Relaxed point defects in Sm2TmSi2 (P4/mbm)

Each is one defect in a periodic cell, named by the atoms that it adds and removes. Nearby atoms may have rearranged, and its site needn't be the most stable one. Unless it was free, the lattice is the bulk crystal's, which may come from another functional.

One interstitial N atom (NSi8Sm8Tm4, net moment 2 μB), relaxed in r2SCAN with the lattice free:
21
Lattice="7.4767 0 4.3886 7.4767 7.4766 8.7773 -14.9533 0 0" pbc="T T T"
Si -10.369 0.811 2.24
Si -2.892 0.811 2.174
Sm 2.371 1.274 4.402
Sm -5.016 1.401 4.402
Sm -8.816 2.398 4.402
Sm -1.465 2.488 4.402
N -3.784 3.72 4.402
Si 0.784 2.828 6.563
Si 8.26 2.828 6.629
Tm -3.784 3.72 6.59
Tm 3.692 3.72 6.601
Si -8.352 4.612 6.563
Si -0.876 4.612 6.629
Sm 1.373 4.952 8.79
Sm 8.724 5.041 8.79
Sm 4.925 6.039 8.79
Sm -2.463 6.165 8.79
Si 2.801 6.628 11.017
Si 10.277 6.628 10.952
Tm -0.046 7.458 10.985
Tm 7.431 7.458 10.985

One interstitial P atom (PSi32Sm32Tm16, net moment 9.7 μB), relaxed in r2SCAN with the lattice free:
81
Lattice="-7.5035 -7.5035 -8.7488 -7.5035 7.5035 -8.7488 7.5035 7.5035 -8.7488" pbc="T T T"
Tm -7.497 7.478 -24.091
Sm -6.164 5.044 -21.885
Sm -5.045 8.799 -21.885
Si -6.619 2.859 -19.709
Tm -11.248 3.727 -19.669
Tm -3.744 3.727 -19.706
Si -8.357 4.597 -19.71
Si -4.609 6.61 -19.686
Tm -7.497 7.478 -19.678
Si -2.853 8.318 -19.64
Tm -3.744 11.231 -19.362
Sm -12.583 1.258 -17.54
Sm -5.058 1.313 -17.501
Sm -8.778 2.392 -17.54
Sm -1.33 2.414 -17.519
Sm -6.159 5.041 -17.519
Sm -2.43 6.142 -17.501
Sm -5.079 8.761 -17.48
Sm -1.275 9.896 -17.48
Tm -11.248 3.727 -15.658
Si -10.356 0.815 -15.381
Si 0.847 2.836 -15.381
Si -8.335 4.619 -15.381
Tm -3.744 11.231 -15.351
Si -12.113 -0.894 -15.335
Si -4.614 -0.885 -15.31
Tm -7.495 -0.025 -15.342
Si -2.876 0.852 -15.311
Si -6.627 2.862 -15.335
Tm -3.744 3.727 -15.314
Si -0.862 4.593 -15.335
Si -4.613 6.602 -15.311
Tm -7.495 7.481 -15.342
Tm 0.006 7.48 -15.342
Si -2.875 8.34 -15.31
Si 0.884 10.362 -15.311
Si -0.853 12.1 -15.31
Sm -6.172 -2.449 -13.136
Sm -9.915 -1.322 -13.136
Sm -2.417 -1.349 -13.136
Sm -5.061 1.308 -13.136
Sm -8.815 2.426 -13.136
Sm -1.29 2.394 -13.136
P -11.248 3.727 -13.136
Sm 1.327 5.028 -13.136
Sm -6.198 5.06 -13.136
Sm -2.428 6.147 -13.136
Sm -5.071 8.804 -13.136
Sm 2.426 8.777 -13.136
Sm -1.317 9.904 -13.136
Si -6.635 -4.645 -10.961
Si -8.373 -2.908 -10.96
Si -4.614 -0.885 -10.961
Si -2.876 0.852 -10.96
Tm -3.744 3.727 -10.957
Si -4.613 6.602 -10.96
Si -2.875 8.34 -10.961
Tm -7.495 -0.025 -10.929
Si 0.847 2.836 -10.891
Si -6.627 2.862 -10.937
Si -8.335 4.619 -10.891
Si -0.862 4.593 -10.937
Si 2.868 6.64 -10.891
Tm -7.495 7.481 -10.929
Tm 0.006 7.48 -10.929
Si 4.625 8.348 -10.937
Sm -6.214 -2.441 -8.791
Sm -2.409 -1.307 -8.791
Sm -5.058 1.313 -8.77
Sm -1.33 2.413 -8.752
Sm -6.159 5.041 -8.752
Sm -2.43 6.142 -8.77
Sm 1.29 5.062 -8.731
Sm 5.094 6.197 -8.731
Si -4.636 -0.864 -6.632
Si -2.879 0.845 -6.586
Si 0.868 2.858 -6.561
Tm -3.744 3.727 -6.565
Si -0.869 4.596 -6.562
Sm -2.443 -1.344 -4.387
Sm -1.325 2.411 -4.387

One interstitial F atom (FSi32Sm32Tm16, net moment 9.9 μB), relaxed in r2SCAN with the lattice free:
81
Lattice="-7.4971 -7.4971 -8.6858 -7.4971 7.4971 -8.6858 7.4971 7.4971 -8.6858" pbc="T T T"
Sm -6.195 5.048 -21.734
Sm -5.096 8.786 -21.734
Si -6.647 2.872 -19.563
Tm -3.767 3.746 -19.559
Si -8.383 4.61 -19.564
Si -4.642 6.629 -19.567
Si -2.9 8.375 -19.565
Sm -12.587 1.309 -17.392
Sm -5.08 1.313 -17.397
Sm -8.826 2.423 -17.392
Sm -1.334 2.433 -17.385
Sm -6.2 5.06 -17.385
Sm -2.454 6.179 -17.397
Sm -5.09 8.806 -17.391
Sm -1.329 9.92 -17.391
Si -12.139 -0.868 -15.215
Si -4.63 -0.87 -15.218
Tm -7.505 -0.004 -15.225
Tm -0.02 -0.012 -15.225
Si -10.397 0.878 -15.218
Si -2.893 0.867 -15.219
Si -6.649 2.871 -15.215
Si 0.861 2.88 -15.218
Tm -3.767 3.746 -15.223
Si -8.395 4.613 -15.218
Si -0.885 4.622 -15.215
Si -4.641 6.626 -15.219
Tm -0.028 7.497 -15.225
Si -2.904 8.363 -15.218
Si 0.851 10.369 -15.219
Si -0.886 12.107 -15.218
Sm -6.188 -2.427 -13.048
Sm -9.941 -1.311 -13.048
Sm -2.443 -1.329 -13.048
Sm -5.069 1.319 -13.048
Sm -8.807 2.418 -13.048
Sm -1.328 2.423 -13.048
F 3.73 3.746 -13.048
Sm -6.206 5.069 -13.048
Sm 1.273 5.075 -13.048
Sm -2.465 6.174 -13.048
Sm -5.091 8.822 -13.048
Sm 2.407 8.804 -13.048
Sm -1.345 9.92 -13.048
Si -6.648 -4.614 -10.878
Tm -3.767 -3.751 -10.852
Si -8.384 -2.877 -10.877
Si -4.63 -0.87 -10.878
Tm -7.505 -0.004 -10.871
Tm -0.02 -0.012 -10.871
Si -2.893 0.867 -10.877
Si -6.649 2.871 -10.881
Si 0.861 2.88 -10.879
Tm -3.767 3.746 -10.873
Si -8.395 4.613 -10.879
Si -0.885 4.622 -10.881
Si -4.641 6.626 -10.877
Si 2.863 6.615 -10.879
Tm -0.028 7.497 -10.871
Si -2.904 8.363 -10.878
Si 4.606 8.361 -10.881
Tm 3.73 3.746 -10.783
Sm -6.205 -2.428 -8.706
Sm -2.444 -1.313 -8.706
Sm -5.08 1.313 -8.699
Sm -1.334 2.433 -8.711
Sm -6.2 5.06 -8.711
Sm 1.292 5.069 -8.705
Sm -2.454 6.179 -8.699
Sm 5.053 6.184 -8.705
Tm -3.767 -3.751 -6.628
Tm 3.73 3.746 -6.558
Si -4.634 -0.882 -6.532
Tm -0.016 0.008 -6.54
Si -2.892 0.864 -6.53
Si 0.85 2.883 -6.532
Tm -3.767 3.746 -6.538
Si -0.887 4.621 -6.534
Sm -2.438 -1.294 -4.362
Sm -1.339 2.444 -4.362
Tm -0.016 0.008 -2.185

One interstitial O atom (OSi32Sm32Tm16, net moment 9.4 μB), relaxed in r2SCAN with the lattice free:
81
Lattice="-7.4895 -7.4895 -8.6972 -7.4895 7.4895 -8.6972 7.4895 7.4895 -8.6972" pbc="T T T"
Tm -7.496 7.476 -23.912
Sm -6.186 5.053 -21.741
Sm -5.074 8.8 -21.744
Si -6.643 2.865 -19.565
Tm -3.756 3.739 -19.575
Si -8.361 4.618 -19.586
Si -4.629 6.616 -19.57
Si -2.892 8.349 -19.566
Sm -5.06 1.315 -17.396
Sm -12.518 1.359 -17.396
Sm -1.312 2.416 -17.396
Sm -8.866 2.466 -17.396
Sm -6.2 5.061 -17.396
Sm -2.451 6.163 -17.396
Sm -5.081 8.805 -17.396
Sm -1.333 9.903 -17.396
Si -12.119 -0.863 -15.227
Si -4.619 -0.872 -15.226
Tm -7.492 -0.002 -15.215
Si -10.366 0.855 -15.206
Si -2.882 0.861 -15.222
Si -6.643 2.865 -15.227
Si 0.85 2.86 -15.206
Tm -3.756 3.739 -15.217
Si -8.361 4.618 -15.206
Si -0.868 4.613 -15.227
Si -4.629 6.616 -15.222
Tm -0.019 7.479 -15.215
Si -2.892 8.349 -15.226
Si 0.856 10.355 -15.222
Si -0.877 12.092 -15.226
Sm -9.931 -1.32 -13.051
Sm -1.325 2.425 -13.051
Sm -6.186 5.053 -13.051
Sm 2.42 8.798 -13.051
Sm -6.184 -2.432 -13.048
Sm -2.437 -1.323 -13.048
Sm -5.07 1.308 -13.044
Sm -8.817 2.421 -13.047
Sm 1.306 5.057 -13.047
Sm -2.442 6.169 -13.044
Sm -5.074 8.8 -13.048
Sm -1.328 9.91 -13.048
Si -6.64 -4.63 -10.889
Tm -3.756 -3.751 -10.86
Si -8.358 -2.877 -10.868
Si -4.635 -0.867 -10.889
Tm -7.509 -0.01 -10.88
Tm -0.015 0.002 -10.88
Si -2.882 0.851 -10.868
Si -6.633 2.865 -10.873
Si 0.855 2.875 -10.869
Tm -3.756 3.739 -10.878
Tm 3.734 3.739 -10.875
Si -8.366 4.602 -10.869
Si -0.878 4.613 -10.873
Si -4.629 6.626 -10.868
Si 2.87 6.618 -10.869
Tm -7.496 7.476 -10.88
Tm -0.003 7.488 -10.88
Si -2.877 8.344 -10.889
Si 4.607 8.351 -10.873
O -3.756 -3.751 -8.699
Sm -6.135 -2.478 -8.699
Sm -2.483 -1.371 -8.699
Sm -5.078 1.295 -8.699
Sm -1.332 2.434 -8.699
Sm -6.18 5.044 -8.699
Sm 1.311 5.065 -8.699
Sm -2.433 6.183 -8.699
Sm 5.059 6.162 -8.699
Tm -3.756 -3.751 -6.538
Si -4.635 -0.867 -6.508
Tm -0.015 0.002 -6.518
Si -2.882 0.851 -6.529
Si 0.855 2.875 -6.529
Tm -3.756 3.739 -6.52
Tm 3.734 3.739 -6.522
Si -0.878 4.613 -6.525
Sm -2.437 -1.323 -4.35
Sm -1.325 2.425 -4.347

One interstitial B atom (BSi32Sm32Tm16, net moment 8.8 μB), relaxed in r2SCAN with the lattice free:
81
Lattice="-7.4928 -7.4928 -8.7374 -7.4928 7.4928 -8.7374 7.4928 7.4928 -8.7374" pbc="T T T"
Sm -6.171 5.078 -21.856
Sm -5.077 8.82 -21.841
Si -6.61 2.91 -19.714
Tm -11.224 3.741 -19.665
Tm -3.757 3.733 -19.665
Si -8.353 4.613 -19.675
Si -4.622 6.631 -19.653
Si -2.889 8.368 -19.651
Sm -12.553 1.325 -17.48
Sm -5.174 1.253 -17.48
Sm -8.744 2.324 -17.48
Sm -1.325 2.416 -17.48
Sm -6.173 5.062 -17.48
Sm -2.436 6.17 -17.48
Sm -5.082 8.819 -17.48
Sm -1.328 9.93 -17.48
Si -12.104 -0.855 -15.285
Tm -0.002 0.003 -15.279
Si -2.885 0.862 -15.285
Si 0.863 2.876 -15.307
Tm -11.224 3.741 -15.295
Tm -3.757 3.733 -15.295
Si -8.353 4.613 -15.285
Si -0.874 4.609 -15.309
Si -4.622 6.631 -15.307
Tm -0.002 7.496 -15.307
Si -2.889 8.368 -15.309
Si 0.87 10.383 -15.309
Si -0.867 12.116 -15.307
Si -4.588 -0.881 -15.247
Si -10.401 0.888 -15.247
Si -6.61 2.91 -15.247
Tm -7.495 0.003 -15.125
Sm -6.168 -2.44 -13.08
Sm -9.938 -1.323 -13.08
Sm -2.42 -1.32 -13.104
Sm -5.051 1.33 -13.08
Sm -8.821 2.447 -13.08
Sm -1.325 2.421 -13.119
Sm -6.171 5.078 -13.104
Sm 1.325 5.052 -13.142
Sm -2.446 6.17 -13.142
Sm -5.077 8.82 -13.119
Sm 2.442 8.823 -13.142
Sm -1.328 9.94 -13.142
Tm -0.002 7.496 -11.098
Si -0.886 4.589 -10.976
Si 2.905 6.612 -10.976
Si -2.909 8.38 -10.976
Si -6.629 -4.617 -10.916
Si -8.366 -2.884 -10.913
Si -4.607 -0.869 -10.913
Tm -7.495 0.003 -10.916
Tm -0.002 0.003 -10.944
Si -2.874 0.869 -10.916
Si -6.623 2.891 -10.913
Si 0.857 2.886 -10.938
Tm -3.739 3.767 -10.928
Tm 3.728 3.759 -10.928
Si -8.36 4.624 -10.916
Si -4.612 6.638 -10.938
Si 4.608 8.355 -10.938
Sm -6.168 -2.431 -8.743
Sm -2.414 -1.32 -8.743
Sm -5.061 1.33 -8.743
Sm -1.323 2.438 -8.743
Sm -6.171 5.084 -8.743
Sm 1.248 5.176 -8.743
Sm -2.322 6.247 -8.743
Sm 5.057 6.175 -8.743
B -0.002 7.496 -8.743
Si -4.607 -0.869 -6.572
Si -2.874 0.869 -6.57
Tm -3.739 3.767 -6.557
Tm 3.728 3.759 -6.557
Tm -0.002 0.003 -6.541
Si 0.857 2.886 -6.547
Si -0.886 4.589 -6.509
Sm -2.42 -1.32 -4.381
Sm -1.325 2.421 -4.367
Tm -0.002 0.003 -2.207

One interstitial H atom (HSi32Sm32Tm16, net moment 9.8 μB), relaxed in r2SCAN with the lattice free:
81
Lattice="-7.494 -7.4939 -8.6825 -7.4941 7.4939 -8.6825 7.494 7.4938 -8.6825" pbc="T T T"
Sm -6.192 5.08 -21.722
Sm -5.071 8.817 -21.722
Si -6.634 2.893 -19.554
Tm -3.753 3.762 -19.556
Si -8.372 4.627 -19.554
Si -4.615 6.634 -19.554
Si -2.872 8.37 -19.558
Sm -12.562 1.33 -17.38
Sm -5.063 1.336 -17.39
Sm -8.826 2.447 -17.39
Sm -1.324 2.442 -17.383
Sm -6.181 5.073 -17.379
Sm -2.442 6.179 -17.373
Sm -5.068 8.823 -17.382
Sm -1.332 9.941 -17.372
Tm -7.499 0.011 -15.302
Si -12.109 -0.86 -15.208
Si -4.633 -0.854 -15.204
Tm -0.006 0.011 -15.221
Si -10.366 0.876 -15.204
Si -2.891 0.882 -15.209
Si -6.633 2.877 -15.205
Si 0.867 2.888 -15.208
Tm -3.751 3.753 -15.208
Si -8.37 4.618 -15.208
Si -0.871 4.622 -15.209
Si -4.622 6.632 -15.208
Tm -0.005 7.505 -15.232
Si -2.888 8.37 -15.208
Si 0.86 10.387 -15.208
Si -0.878 12.121 -15.208
Sm -6.189 -2.407 -13.04
Sm -9.92 -1.298 -13.04
Sm -2.432 -1.299 -13.04
H -7.492 0.018 -13.04
Sm -5.081 1.32 -13.04
Sm -8.805 2.427 -13.04
Sm -1.315 2.437 -13.04
Sm -6.187 5.076 -13.04
Sm 1.318 5.083 -13.04
Sm -2.427 6.181 -13.04
Sm -5.075 8.812 -13.04
Sm 2.415 8.828 -13.04
Sm -1.329 9.925 -13.04
Si -6.629 -4.598 -10.872
Tm -3.757 -3.737 -10.875
Si -8.365 -2.855 -10.877
Si -4.633 -0.854 -10.876
Tm -0.006 0.011 -10.858
Si -2.891 0.882 -10.871
Si -6.633 2.877 -10.874
Si 0.867 2.888 -10.871
Tm -3.751 3.753 -10.871
Tm 3.746 3.758 -10.873
Si -8.37 4.618 -10.871
Si -0.871 4.622 -10.871
Si -4.622 6.632 -10.871
Si 2.877 6.639 -10.871
Si -2.888 8.37 -10.871
Si 4.611 8.377 -10.871
Tm -7.499 0.011 -10.777
Tm -0.005 7.505 -10.848
Sm -6.174 -2.426 -8.691
Sm -2.437 -1.309 -8.7
Sm -5.063 1.336 -8.689
Sm -1.324 2.442 -8.697
Sm -6.181 5.073 -8.7
Sm 1.32 5.068 -8.706
Sm -2.442 6.179 -8.706
Sm 5.057 6.185 -8.697
Tm -3.748 -3.736 -6.524
Si -4.617 -0.855 -6.526
Tm -0.006 0.011 -6.539
Si -2.883 0.883 -6.525
Si 0.865 2.896 -6.525
Tm -3.753 3.762 -6.524
Tm 3.737 3.757 -6.522
Si -0.871 4.639 -6.52
Sm -2.431 -1.299 -4.357
Sm -1.317 2.438 -4.357
Tm -0.006 0.011 -2.176

One interstitial C atom (CSi32Sm32Tm16, net moment 9.7 μB), relaxed in r2SCAN with the lattice free:
81
Lattice="-7.4895 -7.4895 -8.7321 -7.4895 7.4895 -8.7321 7.4895 7.4895 -8.7321" pbc="T T T"
Sm -6.169 5.071 -21.84
Sm -5.07 8.815 -21.831
Si -6.601 2.913 -19.704
Si -8.356 4.607 -19.662
Tm -11.223 3.746 -19.637
Tm -3.749 3.735 -19.637
Si -4.619 6.624 -19.646
Si -2.886 8.362 -19.643
Sm -5.209 1.22 -17.469
Sm -12.541 1.32 -17.469
Sm -8.708 2.286 -17.469
Sm -1.319 2.417 -17.469
Sm -6.175 5.053 -17.469
Sm -2.429 6.169 -17.469
Sm -5.078 8.81 -17.469
Sm -1.325 9.921 -17.469
Si -12.095 -0.862 -15.277
Tm -0.002 0.003 -15.284
Si -2.887 0.868 -15.277
Si 0.867 2.876 -15.293
Tm -11.223 3.746 -15.302
Tm -3.749 3.735 -15.302
Si -8.356 4.607 -15.277
Si -0.871 4.609 -15.296
Si -4.619 6.624 -15.293
Tm -0.002 7.493 -15.292
Si -2.886 8.362 -15.296
Si 0.868 10.377 -15.296
Si -0.87 12.11 -15.293
Si -4.582 -0.886 -15.235
Tm -7.491 0.003 -15.201
Si -10.401 0.893 -15.235
Si -6.601 2.913 -15.235
Sm -6.162 -2.439 -13.081
Sm -9.934 -1.325 -13.081
Sm -2.423 -1.319 -13.099
Sm -5.048 1.332 -13.081
Sm -8.82 2.446 -13.081
Sm -1.324 2.425 -13.108
Sm -6.169 5.071 -13.099
Sm 1.327 5.05 -13.126
Sm -2.445 6.164 -13.126
Sm -5.07 8.815 -13.108
Sm 2.441 8.822 -13.126
Sm -1.331 9.936 -13.126
Si -0.892 4.583 -10.972
Si 2.908 6.603 -10.972
Tm -0.002 7.493 -11.006
Si -2.911 8.383 -10.972
Si -6.623 -4.614 -10.914
Si -8.361 -2.881 -10.911
Si -4.607 -0.866 -10.911
Tm -7.491 0.003 -10.914
Tm -0.002 0.003 -10.923
Si -2.874 0.872 -10.914
Si -6.622 2.887 -10.911
Si 0.863 2.889 -10.93
Tm -3.744 3.761 -10.905
Tm 3.73 3.751 -10.905
Si -8.36 4.62 -10.914
Si -4.606 6.628 -10.93
Si 4.602 8.358 -10.93
Sm -6.168 -2.424 -8.737
Sm -2.416 -1.314 -8.737
Sm -5.064 1.327 -8.737
Sm -1.318 2.443 -8.737
Sm -6.174 5.079 -8.737
Sm 1.215 5.21 -8.737
Sm 5.048 6.176 -8.737
Sm -2.284 6.276 -8.737
C -0.002 7.493 -8.737
Si -4.607 -0.866 -6.564
Tm -0.002 0.003 -6.552
Si -2.874 0.872 -6.561
Tm -3.744 3.761 -6.57
Tm 3.73 3.751 -6.57
Si 0.863 2.889 -6.545
Si -0.892 4.583 -6.502
Sm -2.423 -1.319 -4.376
Sm -1.324 2.425 -4.367
Tm -0.002 0.003 -2.191

One interstitial Al atom (AlSi32Sm32Tm16, net moment 8.5 μB), relaxed in r2SCAN with the lattice free:
81
Lattice="-7.5016 -7.5016 -8.7375 -7.5016 7.5016 -8.7375 7.5016 7.5016 -8.7375" pbc="T T T"
Sm -6.177 5.066 -21.855
Sm -5.102 8.769 -21.802
Si -6.641 2.886 -19.671
Tm -3.762 3.745 -19.673
Si -8.397 4.606 -19.672
Si -4.628 6.615 -19.65
Si -2.891 8.355 -19.652
Sm -12.633 1.24 -17.477
Sm -5.077 1.331 -17.477
Sm -8.758 2.375 -17.477
Sm -1.326 2.421 -17.477
Sm -6.197 5.069 -17.477
Sm -2.447 6.159 -17.477
Sm -5.086 8.819 -17.477
Sm -1.334 9.922 -17.477
Si -12.122 -0.877 -15.282
Si -4.633 -0.865 -15.302
Tm -7.52 -0.003 -15.281
Tm -0.008 0.001 -15.281
Si -10.403 0.878 -15.281
Si -2.896 0.875 -15.303
Si -6.641 2.886 -15.282
Si 0.873 2.884 -15.281
Tm -3.762 3.745 -15.281
Si -8.397 4.606 -15.281
Si -0.883 4.604 -15.282
Si -4.628 6.615 -15.303
Tm -0.004 7.493 -15.281
Si -2.891 8.355 -15.302
Si 0.87 10.381 -15.303
Si -0.87 12.118 -15.302
Sm -6.239 -2.416 -13.151
Sm -2.421 -1.279 -13.151
Sm -5.102 8.769 -13.151
Sm -1.284 9.906 -13.151
Sm -9.943 -1.341 -13.098
Sm -5.083 1.329 -13.118
Sm -8.786 2.404 -13.065
Sm -1.346 2.424 -13.098
Sm -6.177 5.066 -13.098
Sm 1.262 5.085 -13.065
Sm -2.441 6.161 -13.118
Sm 2.419 8.831 -13.098
Tm -3.762 -3.757 -11.391
Tm 3.74 3.745 -10.959
Si -6.629 -4.618 -10.935
Si -8.384 -2.898 -10.934
Si -4.623 -0.89 -10.935
Tm -7.505 -0.009 -10.935
Tm -0.014 -0.013 -10.935
Si -2.903 0.866 -10.934
Si -6.632 2.879 -10.913
Si 0.848 2.874 -10.914
Tm -3.762 3.745 -10.935
Si -8.372 4.616 -10.914
Si -0.892 4.611 -10.913
Si -4.62 6.624 -10.934
Si 2.869 6.636 -10.914
Tm -0.018 7.498 -10.935
Si -2.901 8.38 -10.935
Si 4.606 8.377 -10.913
Al -3.762 -3.757 -8.739
Sm -6.267 -2.387 -8.739
Sm -2.392 -1.251 -8.739
Sm -5.086 1.309 -8.739
Sm -1.347 2.43 -8.739
Sm -6.176 5.06 -8.739
Sm 1.312 5.069 -8.739
Sm -2.437 6.18 -8.739
Sm 5.064 6.172 -8.739
Si 0.848 2.874 -6.564
Si -0.892 4.611 -6.566
Si -4.623 -0.89 -6.544
Tm -0.014 -0.013 -6.543
Si -2.903 0.866 -6.545
Tm -3.762 3.745 -6.543
Tm 3.74 3.745 -6.519
Tm -3.762 -3.757 -6.087
Sm -1.346 2.424 -4.38
Sm -2.421 -1.279 -4.327
Tm -0.008 0.001 -2.198

One interstitial Zn atom (Si32Sm32Tm16Zn, net moment 8.8 μB), relaxed in r2SCAN with the lattice free:
81
Lattice="-7.5004 -7.5004 -8.7281 -7.5004 7.5004 -8.7281 7.5004 7.5004 -8.7281" pbc="T T T"
Tm -7.488 7.483 -24.015
Sm -6.158 5.039 -21.833
Sm -5.099 8.737 -21.833
Si -6.614 2.858 -19.66
Si -8.353 4.596 -19.658
Tm -7.488 7.483 -19.651
Tm -11.243 3.726 -19.609
Tm -3.743 3.726 -19.635
Si -4.605 6.604 -19.643
Si -2.88 8.357 -19.645
Tm -3.743 11.226 -19.236
Sm -12.584 1.253 -17.508
Sm -5.064 1.305 -17.461
Sm -8.771 2.385 -17.508
Sm -1.321 2.405 -17.476
Sm -6.164 5.047 -17.476
Sm -2.422 6.147 -17.461
Sm -5.084 8.754 -17.429
Sm -1.27 9.885 -17.429
Tm -11.243 3.726 -15.702
Si -12.105 -0.896 -15.295
Si -4.613 -0.885 -15.279
Tm -7.5 -0.02 -15.286
Si -10.381 0.857 -15.293
Si -2.874 0.855 -15.278
Si -6.621 2.864 -15.295
Si 0.889 2.864 -15.293
Tm -3.743 3.726 -15.302
Si -8.374 4.588 -15.293
Si -0.864 4.588 -15.295
Si -4.611 6.597 -15.278
Tm -7.497 7.469 -15.286
Tm 0.015 7.472 -15.286
Si -2.872 8.337 -15.279
Si 0.887 10.358 -15.278
Tm -3.743 11.226 -15.328
Si -0.853 12.096 -15.279
Sm -6.168 -2.451 -13.105
Sm -9.928 -1.345 -13.105
Sm -2.419 -1.35 -13.105
Sm -5.055 1.311 -13.105
Sm -8.754 2.37 -13.105
Sm -1.314 2.41 -13.105
Zn -11.243 3.726 -13.105
Sm -6.172 5.041 -13.105
Sm 1.268 5.082 -13.105
Sm -2.43 6.141 -13.105
Sm -5.066 8.801 -13.105
Sm 2.442 8.797 -13.105
Sm -1.318 9.903 -13.105
Si -6.632 -4.645 -10.93
Si -8.372 -2.906 -10.931
Si -4.613 -0.885 -10.93
Tm -7.5 -0.02 -10.923
Si -2.874 0.855 -10.931
Si -6.621 2.864 -10.914
Si 0.889 2.864 -10.917
Tm -3.743 3.726 -10.907
Si -8.374 4.588 -10.917
Si -0.864 4.588 -10.914
Si -4.611 6.597 -10.931
Si 2.895 6.595 -10.917
Tm -7.497 7.469 -10.923
Tm 0.015 7.472 -10.923
Si -2.872 8.337 -10.93
Si 4.62 8.348 -10.914
Sm -6.215 -2.434 -8.78
Sm -2.402 -1.302 -8.78
Sm -5.064 1.304 -8.748
Sm -1.321 2.405 -8.733
Sm -6.164 5.047 -8.733
Sm 1.285 5.067 -8.701
Sm -2.422 6.147 -8.748
Sm 5.099 6.198 -8.701
Si -4.605 -0.906 -6.564
Si -2.881 0.847 -6.567
Si 0.868 2.856 -6.551
Tm -3.743 3.726 -6.574
Si -0.872 4.594 -6.549
Sm -2.386 -1.285 -4.376
Sm -1.327 2.413 -4.376
